Relaxed structures from a DFT study of S substituting for Mo at the (114)[1-10] symmetric tilt grain boundary in C11b MoSi2

They can include metastable forms and reference structures, such as a clean host or a free molecule. Learned potentials proposed many of the starting structures, and made any amorphous part.

A periodic cell (Mo47SSi96), relaxed in r2SCAN with the first 24 atoms held:
144
Lattice="6.792 -5.9819 0 6.792 5.9819 0 0 0 24.0344" pbc="T T T"
Si 7.597 -3.349 0.242
Si 5.333 2.633 0.242
Si 9.861 2.633 0.242
Mo 2.32 -0.952 0.492
Mo 6.848 -0.952 0.492
Mo 11.376 -0.952 0.492
Si 2.655 1.518 0.981
Si 7.183 1.518 0.981
Si 11.711 1.518 0.981
Si 4.716 -1.73 1.651
Si 9.244 -1.73 1.651
Si 6.98 4.252 1.651
Si 2.054 0.121 22.04
Si 6.582 0.121 22.04
Si 11.11 0.121 22.04
Si 6.552 -2.538 22.349
Si 4.288 3.444 22.349
Si 8.816 3.444 22.349
Mo 6.556 -5.119 22.925
Mo 4.292 0.863 22.925
Mo 8.82 0.863 22.925
Si 4.53 -1.563 23.307
Si 9.058 -1.563 23.307
Si 6.794 4.419 23.307
Mo 7.047 -5.203 2.065
Mo 4.785 0.777 2.066
Mo 9.31 0.779 2.068
Si 4.708 3.345 2.549
Si 6.971 -2.637 2.552
Si 9.237 3.343 2.55
Si 2.493 -0.057 2.995
Si 7.02 -0.055 3
Si 11.548 -0.052 3
Mo 4.743 -3.479 3.518
Mo 9.272 -3.481 3.508
Mo 7.008 2.501 3.514
Si 4.752 -0.907 4.045
Si 9.276 -0.905 4.042
Si 7.017 5.076 4.04
Si 7.009 -4.335 4.478
Si 4.747 1.646 4.477
Si 9.273 1.644 4.484
Mo 2.494 -1.783 4.992
Mo 7.022 -1.774 4.996
Mo 11.543 -1.77 4.988
Si 2.493 0.766 5.476
Si 7.011 0.782 5.495
Si 11.548 0.782 5.499
Si 9.28 -2.632 5.949
Si 4.757 -2.625 5.968
Si 7.018 3.356 5.957
Mo 0.232 -0.064 6.458
Mo 4.764 -0.065 6.468
Mo 9.279 -0.059 6.492
Si 7.022 -3.48 6.984
Si 4.754 2.505 6.97
Si 9.294 2.508 6.997
Si 11.545 -0.908 7.443
Si 2.508 -0.921 7.45
Si 7.004 -0.902 7.47
Mo 2.51 1.623 7.913
Mo 11.572 1.629 7.995
Mo 6.99 1.659 7.964
Si 9.255 -1.818 8.39
Si 7.039 4.223 8.435
Si 4.76 -1.744 8.49
Si 7.127 -5.204 8.883
Si 4.785 0.78 8.915
Si 9.225 0.819 8.886
Mo 9.28 3.337 9.387
Mo 4.72 3.396 9.423
Mo 7.051 -2.64 9.454
Si 11.806 -0.056 9.905
Si 2.552 -0.157 10.008
Si 7.061 -0.121 10.048
Si 9.291 -3.627 10.248
Si 4.789 -3.434 10.361
Si 7.067 2.554 10.364
Mo 4.805 -0.853 10.912
Mo 7.135 5.066 10.853
S 10.263 -1.132 11.121
Si 6.755 -4.502 11.33
Si 8.975 1.346 11.252
Si 4.602 1.612 11.305
Si 8.177 -2.567 12.03
Si 3.649 -2.636 12.221
Si 6.118 3.381 12.33
Mo 11.143 0.943 12.545
Mo 2.28 0.983 12.45
Mo 6.708 0.972 12.554
Si 1.86 -1.478 13.022
Si 6.429 -1.495 13.057
Si 11.001 -1.596 13.207
Si 6.55 -4.205 13.654
Si 8.862 1.708 13.655
Si 4.353 1.753 13.677
Mo 4.257 -0.773 14.068
Mo 8.818 -0.795 14.135
Mo 6.515 5.227 14.1
Si 8.859 -3.338 14.549
Si 4.316 -3.33 14.575
Si 6.621 2.628 14.613
Si 2.038 0.07 15.027
Si 6.559 0.062 15.042
Si 11.072 0.069 15.07
Mo 6.566 -2.496 15.518
Mo 8.834 3.494 15.539
Mo 4.316 3.47 15.575
Si 6.573 -5.063 16.073
Si 4.303 0.91 16.073
Si 8.836 0.914 16.08
Si 4.309 -1.641 16.511
Si 8.837 -1.639 16.517
Si 6.575 4.346 16.526
Mo 2.04 1.782 17.012
Mo 6.573 1.777 17.029
Mo 11.099 1.785 17.02
Si 2.045 -0.777 17.528
Si 6.573 -0.781 17.532
Si 11.1 -0.778 17.544
Si 6.576 -3.354 18.001
Si 4.31 2.622 18.018
Si 8.837 2.631 18.002
Mo 4.308 0.062 18.49
Mo 8.834 0.061 18.499
Mo 13.364 0.066 18.495
Si 4.31 -2.508 19.028
Si 8.838 -2.508 19.028
Si 6.575 3.473 19.032
Si 2.046 0.904 19.492
Si 6.576 0.902 19.498
Si 11.102 0.905 19.496
Mo 2.052 -1.636 19.985
Mo 6.579 -1.639 19.984
Mo 11.108 -1.638 19.99
Si 6.58 -4.232 20.494
Si 4.315 1.747 20.497
Si 8.844 1.75 20.495
Si 4.311 -0.782 20.932
Si 8.839 -0.781 20.934
Si 6.576 5.202 20.933
Mo 4.326 -3.348 21.433
Mo 8.854 -3.349 21.432
Mo 6.59 2.633 21.434

A periodic cell (Mo47SSi96), relaxed in r2SCAN with the first 24 atoms held:
144
Lattice="6.792 -5.9819 0 6.792 5.9819 0 0 0 24.0344" pbc="T T T"
Si 7.597 -3.349 0.242
Si 5.333 2.633 0.242
Si 9.861 2.633 0.242
Mo 2.32 -0.952 0.492
Mo 6.848 -0.952 0.492
Mo 11.376 -0.952 0.492
Si 2.655 1.518 0.981
Si 7.183 1.518 0.981
Si 11.711 1.518 0.981
Si 4.716 -1.73 1.651
Si 9.244 -1.73 1.651
Si 6.98 4.252 1.651
Si 2.054 0.121 22.04
Si 6.582 0.121 22.04
Si 11.11 0.121 22.04
Si 6.552 -2.538 22.349
Si 4.288 3.444 22.349
Si 8.816 3.444 22.349
Mo 6.556 -5.119 22.925
Mo 4.292 0.863 22.925
Mo 8.82 0.863 22.925
Si 4.53 -1.563 23.307
Si 9.058 -1.563 23.307
Si 6.794 4.419 23.307
Mo 7.062 -5.199 2.06
Mo 4.8 0.782 2.06
Mo 9.326 0.781 2.062
Si 9.247 3.344 2.545
Si 6.984 -2.634 2.555
Si 4.721 3.348 2.553
Si 2.51 -0.051 2.997
Si 7.037 -0.053 3.002
Si 11.565 -0.051 3.003
Mo 4.763 -3.478 3.508
Mo 9.292 -3.477 3.509
Mo 7.028 2.503 3.506
Si 4.778 -0.902 4.044
Si 9.303 -0.904 4.047
Si 7.038 5.082 4.042
Si 7.033 -4.331 4.484
Si 4.772 1.65 4.48
Si 9.298 1.645 4.481
Mo 2.522 -1.778 4.971
Mo 7.049 -1.773 4.994
Mo 4.785 4.211 4.987
Si 2.525 0.793 5.487
Si 7.049 0.78 5.498
Si 11.576 0.784 5.504
Si 4.791 -2.631 5.967
Si 9.316 -2.622 5.967
Si 7.051 3.354 5.957
Mo 0.274 -0.053 6.456
Mo 4.794 -0.056 6.461
Mo 9.32 -0.064 6.472
Si 7.057 -3.468 7.007
Si 4.807 2.518 6.984
Si 9.326 2.489 6.978
Si 2.539 -0.943 7.367
Si 7.057 -0.904 7.477
Si 11.595 -0.888 7.466
Mo 2.543 1.645 7.961
Mo 7.063 1.635 7.952
Mo 11.595 1.636 7.969
Si 7.077 4.234 8.432
Si 4.816 -1.757 8.457
Si 9.319 -1.75 8.477
Si 7.078 -5.186 8.915
Si 4.833 0.814 8.907
Si 9.336 0.757 8.916
Mo 7.043 -2.629 9.438
Mo 9.327 3.329 9.353
Mo 4.837 3.392 9.386
Si 2.588 -0.207 9.703
Si 7.059 -0.117 10.042
Si 11.622 -0.12 10.092
Si 9.437 -3.376 10.319
Si 7.114 2.532 10.331
Si 4.796 -3.442 10.359
Mo 9.355 -0.895 10.928
Mo 4.76 -0.848 10.884
Mo 7.26 5.105 10.859
Si 6.72 -4.479 11.341
Si 9.105 1.551 11.285
Si 4.703 1.704 11.317
S 2.62 0.088 12.01
Si 8.148 -2.745 12.187
Si 3.761 -2.628 12.304
Si 6.141 3.442 12.264
Mo 6.83 0.984 12.481
Mo 11.193 0.983 12.579
Si 10.932 -1.535 13.021
Si 6.401 -1.447 13.01
Si 8.555 4.263 13.109
Si 4.301 1.761 13.642
Si 6.579 -4.295 13.71
Si 8.886 1.704 13.687
Mo 4.181 -0.769 14.075
Mo 8.75 -0.804 14.083
Mo 6.471 5.162 14.124
Si 4.325 -3.355 14.595
Si 8.815 -3.355 14.571
Si 6.561 2.602 14.576
Si 1.949 0.084 15.032
Si 6.52 0.063 15.02
Si 11.033 0.052 15.043
Mo 6.526 -2.486 15.523
Mo 4.277 3.477 15.532
Mo 8.808 3.473 15.562
Si 6.515 -5.086 16.108
Si 4.257 0.909 16.066
Si 8.802 0.897 16.077
Si 8.813 -1.657 16.503
Si 4.264 -1.643 16.524
Si 6.543 4.322 16.531
Mo 8.793 -4.207 17.027
Mo 6.537 1.766 17.016
Mo 11.068 1.774 17.034
Si 2.012 -0.776 17.527
Si 6.545 -0.784 17.528
Si 11.074 -0.788 17.533
Si 6.541 -3.355 18.006
Si 4.286 2.621 18.002
Si 8.81 2.619 18.009
Mo 4.283 0.06 18.495
Mo 8.812 0.054 18.493
Mo 13.338 0.054 18.508
Si 4.289 -2.511 19.03
Si 8.818 -2.514 19.029
Si 6.555 3.467 19.03
Si 2.026 0.901 19.498
Si 6.555 0.898 19.494
Si 11.083 0.899 19.5
Mo 2.036 -1.642 19.989
Mo 6.564 -1.641 19.985
Mo 11.092 -1.643 19.986
Si 6.567 -4.235 20.497
Si 4.303 1.747 20.495
Si 8.831 1.745 20.495
Si 4.299 -0.782 20.933
Si 8.829 -0.785 20.934
Si 6.564 5.197 20.937
Mo 4.317 -3.35 21.436
Mo 8.845 -3.35 21.437
Mo 6.581 2.631 21.435

A periodic cell (Mo47SSi96), relaxed in r2SCAN with the first 24 atoms held:
144
Lattice="6.792 -5.9819 0 6.792 5.9819 0 0 0 24.0344" pbc="T T T"
Si 7.597 -3.349 0.242
Si 5.333 2.633 0.242
Si 9.861 2.633 0.242
Mo 2.32 -0.952 0.492
Mo 6.848 -0.952 0.492
Mo 11.376 -0.952 0.492
Si 2.655 1.518 0.981
Si 7.183 1.518 0.981
Si 11.711 1.518 0.981
Si 4.716 -1.73 1.651
Si 9.244 -1.73 1.651
Si 6.98 4.252 1.651
Si 2.054 0.121 22.04
Si 6.582 0.121 22.04
Si 11.11 0.121 22.04
Si 6.552 -2.538 22.349
Si 4.288 3.444 22.349
Si 8.816 3.444 22.349
Mo 6.556 -5.119 22.925
Mo 4.292 0.863 22.925
Mo 8.82 0.863 22.925
Si 4.53 -1.563 23.307
Si 9.058 -1.563 23.307
Si 6.794 4.419 23.307
Mo 7.044 -5.2 2.059
Mo 4.78 0.782 2.058
Mo 9.308 0.782 2.058
Si 6.968 -2.633 2.55
Si 4.705 3.349 2.553
Si 9.232 3.349 2.552
Si 2.486 -0.048 3.004
Si 7.015 -0.047 3.003
Si 11.543 -0.049 3.002
Mo 4.738 -3.474 3.504
Mo 9.266 -3.474 3.506
Mo 7.002 2.51 3.508
Si 4.743 -0.897 4.043
Si 9.272 -0.899 4.042
Si 7.007 5.084 4.046
Si 7.002 -4.329 4.481
Si 4.737 1.655 4.483
Si 9.265 1.654 4.482
Mo 2.482 -1.766 4.986
Mo 7.011 -1.766 4.98
Mo 11.54 -1.767 4.988
Si 2.477 0.792 5.498
Si 7.009 0.794 5.499
Si 11.537 0.789 5.492
Si 4.745 -2.619 5.958
Si 9.271 -2.618 5.964
Si 7.009 3.365 5.969
Mo 0.218 -0.052 6.466
Mo 9.277 -0.053 6.457
Mo 4.746 -0.046 6.456
Si 7.008 -3.461 6.982
Si 4.747 2.52 6.996
Si 9.273 2.525 6.993
Si 7.009 -0.888 7.45
Si 2.481 -0.889 7.46
Si 11.541 -0.895 7.463
Mo 11.532 1.646 7.939
Mo 2.479 1.653 7.954
Mo 7.006 1.657 7.961
Si 4.74 -1.739 8.437
Si 9.274 -1.744 8.453
Si 7.007 4.237 8.473
Si 7.007 -5.184 8.903
Si 4.751 0.807 8.889
Si 9.278 0.787 8.874
Mo 6.992 -2.619 9.367
Mo 4.735 3.358 9.432
Mo 9.269 3.361 9.4
Si 2.456 -0.099 10.004
Si 7.029 -0.102 9.996
Si 11.536 -0.107 10.007
Si 4.788 -3.455 10.292
Si 9.245 -3.422 10.338
Si 7.053 2.551 10.364
Mo 4.783 -0.844 10.849
Mo 9.289 -0.883 10.861
Mo 7.033 5.133 10.914
Si 9.131 1.538 11.231
Si 6.832 -4.368 11.29
Si 4.488 1.564 11.276
Si 3.879 -2.604 12.25
Si 5.788 3.427 12.19
Si 8.361 -2.574 12.396
Mo 2.19 0.968 12.52
Mo 6.773 0.95 12.547
Mo 11.362 0.972 12.457
Si 6.32 -1.542 12.664
Si 1.945 -1.489 12.949
Si 10.709 -1.458 13.127
Si 8.918 2.045 13.522
Si 6.636 -4.273 13.692
Si 4.344 1.714 13.675
Mo 4.322 -0.782 14.078
Mo 6.614 5.192 14.058
S 8.457 -0.044 14.176
Si 4.383 -3.359 14.554
Si 8.884 -3.299 14.605
Si 6.607 2.663 14.55
Si 11.266 0.038 15.007
Si 2.062 0.066 15.007
Si 6.43 0.008 15.121
Mo 4.329 3.49 15.536
Mo 8.865 3.511 15.54
Mo 6.58 -2.559 15.603
Si 6.621 -5.095 16.079
Si 4.281 0.914 16.088
Si 8.825 1.07 16.145
Si 4.339 -1.656 16.513
Si 6.609 4.339 16.504
Si 8.857 -1.749 16.59
Mo 2.068 1.745 17.033
Mo 11.102 1.747 16.985
Mo 6.556 1.781 17.007
Si 2.062 -0.786 17.535
Si 6.585 -0.803 17.533
Si 11.114 -0.789 17.517
Si 6.586 -3.366 18.005
Si 4.316 2.618 18.02
Si 8.845 2.657 18.026
Mo 4.321 0.052 18.498
Mo 8.842 0.054 18.451
Mo 13.373 0.057 18.493
Si 4.326 -2.516 19.026
Si 8.845 -2.527 19.04
Si 6.576 3.475 19.028
Si 2.057 0.891 19.502
Si 6.575 0.895 19.494
Si 11.115 0.892 19.488
Mo 2.059 -1.647 19.982
Mo 6.589 -1.645 19.987
Mo 11.109 -1.641 19.984
Si 6.585 -4.24 20.497
Si 4.322 1.743 20.5
Si 8.849 1.741 20.493
Si 4.317 -0.787 20.935
Si 8.842 -0.785 20.93
Si 6.578 5.196 20.935
Mo 4.329 -3.354 21.421
Mo 8.858 -3.353 21.429
Mo 6.595 2.63 21.423

A periodic cell (Mo47SSi96), relaxed in r2SCAN with the first 24 atoms held:
144
Lattice="6.792 -5.9819 0 6.792 5.9819 0 0 0 24.0344" pbc="T T T"
Si 7.597 -3.349 0.242
Si 5.333 2.633 0.242
Si 9.861 2.633 0.242
Mo 2.32 -0.952 0.492
Mo 6.848 -0.952 0.492
Mo 11.376 -0.952 0.492
Si 2.655 1.518 0.981
Si 7.183 1.518 0.981
Si 11.711 1.518 0.981
Si 4.716 -1.73 1.651
Si 9.244 -1.73 1.651
Si 6.98 4.252 1.651
Si 2.054 0.121 22.04
Si 6.582 0.121 22.04
Si 11.11 0.121 22.04
Si 6.552 -2.538 22.349
Si 4.288 3.444 22.349
Si 8.816 3.444 22.349
Mo 6.556 -5.119 22.925
Mo 4.292 0.863 22.925
Mo 8.82 0.863 22.925
Si 4.53 -1.563 23.307
Si 9.058 -1.563 23.307
Si 6.794 4.419 23.307
Mo 7.049 -5.201 2.065
Mo 4.785 0.78 2.071
Mo 9.311 0.778 2.074
Si 6.973 -2.635 2.556
Si 4.707 3.346 2.552
Si 9.238 3.346 2.553
Si 2.493 -0.051 2.999
Si 7.021 -0.056 3.003
Si 11.548 -0.055 2.998
Mo 4.748 -3.478 3.512
Mo 9.267 -3.473 3.516
Mo 7.01 2.502 3.516
Si 4.746 -0.903 4.045
Si 7.016 5.077 4.045
Si 9.282 -0.906 4.055
Si 7.009 -4.337 4.478
Si 4.74 1.658 4.481
Si 9.282 1.651 4.486
Mo 2.5 -1.772 4.989
Mo 7.017 -1.772 5.041
Mo 11.548 -1.771 4.994
Si 2.484 0.785 5.489
Si 7.019 0.826 5.477
Si 11.549 0.774 5.49
Si 4.755 -2.643 5.967
Si 9.285 -2.626 5.987
Si 7.026 3.361 5.966
Mo 0.239 -0.073 6.454
Mo 9.283 -0.071 6.495
Mo 4.742 -0.043 6.472
Si 7.023 -3.585 6.946
Si 4.775 2.527 7.002
Si 9.29 2.519 6.997
Si 7.003 -0.75 7.381
Si 2.456 -0.883 7.46
Si 11.584 -0.908 7.47
Mo 11.544 1.611 7.935
Mo 2.487 1.659 7.976
Mo 7.045 1.681 7.971
Si 4.621 -1.765 8.373
Si 9.435 -1.762 8.485
Si 7.039 4.275 8.478
Si 7.03 -5.129 8.943
Si 4.778 0.812 8.913
Si 9.322 0.779 8.934
S 6.696 -1.866 9.365
Mo 4.794 3.348 9.413
Mo 9.304 3.358 9.406
Si 11.603 -0.145 10.049
Si 2.551 -0.117 10.065
Si 7.151 0.15 10.119
Si 4.823 -3.557 10.344
Si 9.326 -3.417 10.331
Si 7.092 2.623 10.359
Mo 4.907 -0.901 10.802
Mo 9.403 -0.856 10.925
Mo 7.119 5.097 10.899
Si 6.764 -4.448 11.331
Si 4.504 1.527 11.298
Si 9.11 1.592 11.314
Si 3.786 -2.583 12.224
Si 8.32 -2.616 12.29
Si 6.02 3.373 12.274
Mo 2.171 0.976 12.531
Mo 6.713 0.967 12.519
Mo 11.226 0.958 12.555
Si 1.874 -1.524 13.017
Si 6.421 -1.525 12.977
Si 10.94 -1.523 13.045
Si 6.599 -4.279 13.706
Si 4.32 1.729 13.674
Si 8.864 1.732 13.68
Mo 4.276 -0.782 14.06
Mo 8.802 -0.775 14.096
Mo 6.521 5.191 14.102
Si 8.865 -3.353 14.589
Si 4.336 -3.343 14.571
Si 6.601 2.633 14.588
Si 6.566 0.049 15.024
Si 2.035 0.051 15.026
Si 11.088 0.054 15.048
Mo 6.573 -2.501 15.525
Mo 4.305 3.477 15.537
Mo 8.838 3.483 15.531
Si 6.569 -5.083 16.083
Si 4.309 0.903 16.069
Si 8.833 0.906 16.078
Si 4.314 -1.647 16.502
Si 8.838 -1.648 16.515
Si 6.574 4.333 16.516
Mo 2.042 1.771 17.021
Mo 6.568 1.773 17.017
Mo 11.096 1.774 17.021
Si 2.047 -0.785 17.526
Si 6.572 -0.784 17.524
Si 11.1 -0.785 17.532
Si 6.574 -3.357 17.996
Si 4.309 2.622 18
Si 8.837 2.625 17.998
Mo 4.307 0.058 18.49
Mo 8.835 0.058 18.494
Mo 13.364 0.057 18.495
Si 4.31 -2.512 19.023
Si 8.838 -2.514 19.025
Si 6.574 3.469 19.026
Si 2.047 0.9 19.493
Si 6.574 0.9 19.492
Si 11.102 0.901 19.493
Mo 2.051 -1.641 19.985
Mo 6.58 -1.641 19.983
Mo 11.107 -1.642 19.986
Si 6.579 -4.234 20.492
Si 4.315 1.746 20.492
Si 8.843 1.747 20.492
Si 4.311 -0.783 20.93
Si 8.838 -0.783 20.931
Si 6.575 5.198 20.932
Mo 8.854 -3.35 21.433
Mo 4.326 -3.35 21.431
Mo 6.59 2.632 21.432

A periodic cell (Mo47SSi96), relaxed in r2SCAN with the first 24 atoms held:
144
Lattice="6.792 -5.9819 0 6.792 5.9819 0 0 0 24.0344" pbc="T T T"
Si 7.597 -3.349 0.242
Si 5.333 2.633 0.242
Si 9.861 2.633 0.242
Mo 2.32 -0.952 0.492
Mo 6.848 -0.952 0.492
Mo 11.376 -0.952 0.492
Si 2.655 1.518 0.981
Si 7.183 1.518 0.981
Si 11.711 1.518 0.981
Si 4.716 -1.73 1.651
Si 9.244 -1.73 1.651
Si 6.98 4.252 1.651
Si 2.054 0.121 22.04
Si 6.582 0.121 22.04
Si 11.11 0.121 22.04
Si 6.552 -2.538 22.349
Si 4.288 3.444 22.349
Si 8.816 3.444 22.349
Mo 6.556 -5.119 22.925
Mo 4.292 0.863 22.925
Mo 8.82 0.863 22.925
Si 4.53 -1.563 23.307
Si 9.058 -1.563 23.307
Si 6.794 4.419 23.307
Mo 7.026 -5.201 2.054
Mo 4.762 0.782 2.055
Mo 9.29 0.782 2.056
Si 6.953 -2.633 2.545
Si 4.689 3.349 2.547
Si 9.217 3.35 2.548
Si 2.465 -0.046 2.998
Si 6.994 -0.046 2.997
Si 11.521 -0.047 2.997
Mo 4.713 -3.472 3.503
Mo 9.241 -3.471 3.504
Mo 6.978 2.511 3.504
Si 4.712 -0.895 4.036
Si 9.242 -0.896 4.038
Si 6.977 5.085 4.036
Si 6.971 -4.326 4.47
Si 4.707 1.658 4.474
Si 9.236 1.657 4.475
Mo 2.449 -1.762 4.978
Mo 6.976 -1.761 4.974
Mo 11.504 -1.763 4.977
Si 2.439 0.797 5.487
Si 6.969 0.8 5.487
Si 11.497 0.792 5.482
Si 4.701 -2.613 5.95
Si 9.233 -2.613 5.952
Si 6.968 3.37 5.954
Mo 0.174 -0.047 6.448
Mo 4.7 -0.042 6.449
Mo 9.229 -0.046 6.457
Si 6.957 -3.461 6.958
Si 4.695 2.531 6.982
Si 9.224 2.528 6.981
Si 2.431 -0.885 7.444
Si 6.957 -0.883 7.424
Si 11.489 -0.886 7.448
Mo 2.415 1.66 7.941
Mo 6.954 1.666 7.941
Mo 11.484 1.653 7.931
Si 4.676 -1.733 8.432
Si 9.225 -1.745 8.438
Si 6.95 4.249 8.45
Si 6.946 -5.19 8.864
Si 4.673 0.815 8.875
Si 9.233 0.802 8.887
Mo 6.932 -2.594 9.371
Mo 4.673 3.366 9.378
Mo 9.211 3.364 9.384
Si 6.949 -0.045 9.91
Si 2.389 -0.09 9.983
Si 11.482 -0.111 10.01
Si 4.704 -3.472 10.286
Si 9.23 -3.416 10.34
Si 6.977 2.585 10.329
Mo 4.691 -0.839 10.843
Mo 9.178 -0.86 10.891
Mo 6.967 5.147 10.88
Si 6.885 -4.335 11.186
Si 4.535 1.599 11.266
Si 9.029 1.591 11.268
Si 6.724 -1.551 11.912
Si 3.72 -2.634 12.243
Si 6.1 3.356 12.352
Si 8.565 -2.669 12.519
Mo 2.282 0.914 12.524
Mo 6.755 0.929 12.479
Mo 11.223 0.931 12.501
Si 1.89 -1.546 13.022
Si 11.008 -1.533 12.985
Si 6.63 -4.408 13.478
Si 4.435 1.657 13.677
Si 8.863 1.69 13.673
Mo 4.449 -0.843 14.063
Mo 8.968 -0.758 14.122
Mo 6.615 5.208 14.139
Si 4.276 -3.488 14.616
S 6.251 -2.53 14.555
Si 6.666 2.624 14.614
Si 9.069 -3.406 14.678
Si 2.167 0.002 15.041
Si 6.689 0.094 14.996
Si 11.161 0.011 15.084
Mo 8.904 3.469 15.541
Mo 4.413 3.446 15.566
Si 6.635 -5.102 16.133
Si 4.409 0.864 16.077
Si 8.903 0.889 16.097
Si 8.834 -1.683 16.504
Si 6.644 4.328 16.549
Si 4.373 -1.693 16.571
Mo 6.639 1.75 17.023
Mo 2.096 1.756 17.021
Mo 11.128 1.732 17.068
Si 2.095 -0.803 17.544
Si 6.627 -0.801 17.527
Si 11.132 -0.818 17.546
Si 6.607 -3.345 17.92
Si 4.36 2.618 18.006
Si 8.882 2.618 18.019
Mo 8.879 0.046 18.506
Mo 13.408 0.032 18.518
Mo 4.34 0.052 18.49
Si 8.87 -2.528 19.032
Si 6.606 3.463 19.038
Si 4.339 -2.535 19.053
Si 2.067 0.89 19.511
Si 6.61 0.886 19.492
Si 11.136 0.885 19.515
Mo 11.13 -1.654 19.996
Mo 2.078 -1.648 19.997
Mo 6.599 -1.645 19.983
Si 6.599 -4.227 20.479
Si 4.334 1.743 20.499
Si 8.865 1.74 20.502
Si 4.323 -0.789 20.94
Si 8.857 -0.79 20.939
Si 6.59 5.193 20.941
Mo 4.341 -3.355 21.446
Mo 8.865 -3.353 21.436
Mo 6.604 2.623 21.432

A periodic cell (Mo47SSi96), relaxed in r2SCAN with the first 24 atoms held:
144
Lattice="6.792 -5.9819 0 6.792 5.9819 0 0 0 24.0344" pbc="T T T"
Si 7.597 -3.349 0.242
Si 5.333 2.633 0.242
Si 9.861 2.633 0.242
Mo 2.32 -0.952 0.492
Mo 6.848 -0.952 0.492
Mo 11.376 -0.952 0.492
Si 2.655 1.518 0.981
Si 7.183 1.518 0.981
Si 11.711 1.518 0.981
Si 4.716 -1.73 1.651
Si 9.244 -1.73 1.651
Si 6.98 4.252 1.651
Si 2.054 0.121 22.04
Si 6.582 0.121 22.04
Si 11.11 0.121 22.04
Si 6.552 -2.538 22.349
Si 4.288 3.444 22.349
Si 8.816 3.444 22.349
Mo 6.556 -5.119 22.925
Mo 4.292 0.863 22.925
Mo 8.82 0.863 22.925
Si 4.53 -1.563 23.307
Si 9.058 -1.563 23.307
Si 6.794 4.419 23.307
Mo 7.047 -5.204 2.056
Mo 4.784 0.775 2.058
Mo 9.31 0.778 2.061
Si 4.705 3.341 2.543
Si 9.234 3.341 2.548
Si 6.971 -2.639 2.55
Si 2.492 -0.058 2.994
Si 7.019 -0.058 2.998
Si 11.545 -0.056 2.995
Mo 4.741 -3.483 3.507
Mo 9.27 -3.484 3.501
Mo 7.007 2.496 3.503
Si 4.75 -0.911 4.04
Si 9.276 -0.91 4.042
Si 7.013 5.073 4.033
Si 7.008 -4.338 4.472
Si 4.744 1.64 4.47
Si 9.271 1.64 4.479
Mo 2.491 -1.786 4.983
Mo 7.021 -1.777 4.987
Mo 11.541 -1.78 4.968
Si 2.491 0.767 5.474
Si 7.01 0.773 5.489
Si 11.546 0.779 5.487
Si 7.015 3.348 5.946
Si 4.753 -2.63 5.961
Si 9.279 -2.632 5.964
Mo 0.23 -0.067 6.437
Mo 4.757 -0.072 6.455
Mo 9.28 -0.068 6.484
Si 7.025 -3.488 6.976
Si 4.751 2.489 6.955
Si 9.281 2.502 6.989
Si 2.496 -0.913 7.448
Si 11.553 -0.921 7.408
Si 7.013 -0.917 7.465
Mo 2.481 1.611 7.918
Mo 7.011 1.627 7.942
Mo 11.554 1.633 7.957
Si 7.019 4.225 8.411
Si 9.29 -1.787 8.467
Si 4.753 -1.743 8.473
Si 7.046 -5.218 8.878
Si 4.766 0.766 8.9
Si 9.273 0.788 8.891
Mo 4.749 3.335 9.317
Mo 7.025 -2.651 9.444
Mo 9.262 3.336 9.382
Si 11.597 -0.155 9.89
Si 2.514 -0.136 10.016
Si 7.043 -0.125 10.032
Si 9.348 -3.547 10.238
Si 4.73 -3.434 10.33
Si 7.012 2.538 10.299
Mo 7.061 5.065 10.834
Mo 4.791 -0.849 10.902
Si 8.997 1.453 11.212
Si 6.635 -4.578 11.287
Si 4.596 1.637 11.275
Si 7.97 -2.706 11.915
S 9.776 -1.017 11.894
Si 3.699 -2.613 12.252
Si 6.197 3.36 12.309
Mo 2.212 1.005 12.476
Mo 11.132 0.955 12.548
Mo 6.697 0.976 12.556
Si 1.863 -1.485 13.011
Si 6.449 -1.483 13.087
Si 11.162 -1.701 13.304
Si 8.836 1.776 13.636
Si 6.564 -4.219 13.657
Si 4.336 1.724 13.662
Mo 4.261 -0.776 14.08
Mo 8.805 -0.753 14.142
Mo 6.538 5.232 14.119
Si 8.839 -3.315 14.549
Si 4.321 -3.325 14.584
Si 6.614 2.626 14.629
Si 2.055 0.083 15.027
Si 6.572 0.079 15.056
Si 11.086 0.078 15.085
Mo 6.573 -2.481 15.526
Mo 8.832 3.5 15.547
Mo 4.316 3.478 15.586
Si 6.581 -5.052 16.08
Si 4.303 0.914 16.078
Si 8.831 0.929 16.086
Si 4.309 -1.634 16.517
Si 8.845 -1.64 16.542
Si 6.58 4.352 16.54
Mo 2.043 1.789 17.016
Mo 6.564 1.785 17.038
Mo 11.1 1.79 17.02
Si 2.046 -0.772 17.535
Si 6.571 -0.772 17.541
Si 11.102 -0.774 17.555
Si 6.578 -3.35 18.009
Si 4.31 2.617 18.041
Si 8.836 2.636 18.008
Mo 4.307 0.065 18.495
Mo 8.836 0.068 18.504
Mo 13.364 0.071 18.499
Si 4.31 -2.505 19.031
Si 8.837 -2.504 19.035
Si 6.576 3.478 19.039
Si 2.046 0.908 19.496
Si 6.576 0.906 19.505
Si 11.104 0.909 19.502
Mo 2.052 -1.633 19.987
Mo 6.579 -1.635 19.986
Mo 11.108 -1.635 19.993
Si 6.58 -4.23 20.498
Si 4.315 1.748 20.504
Si 8.844 1.752 20.499
Si 4.31 -0.78 20.936
Si 8.838 -0.779 20.938
Si 6.577 5.204 20.937
Mo 4.326 -3.347 21.432
Mo 8.854 -3.347 21.433
Mo 6.59 2.634 21.436
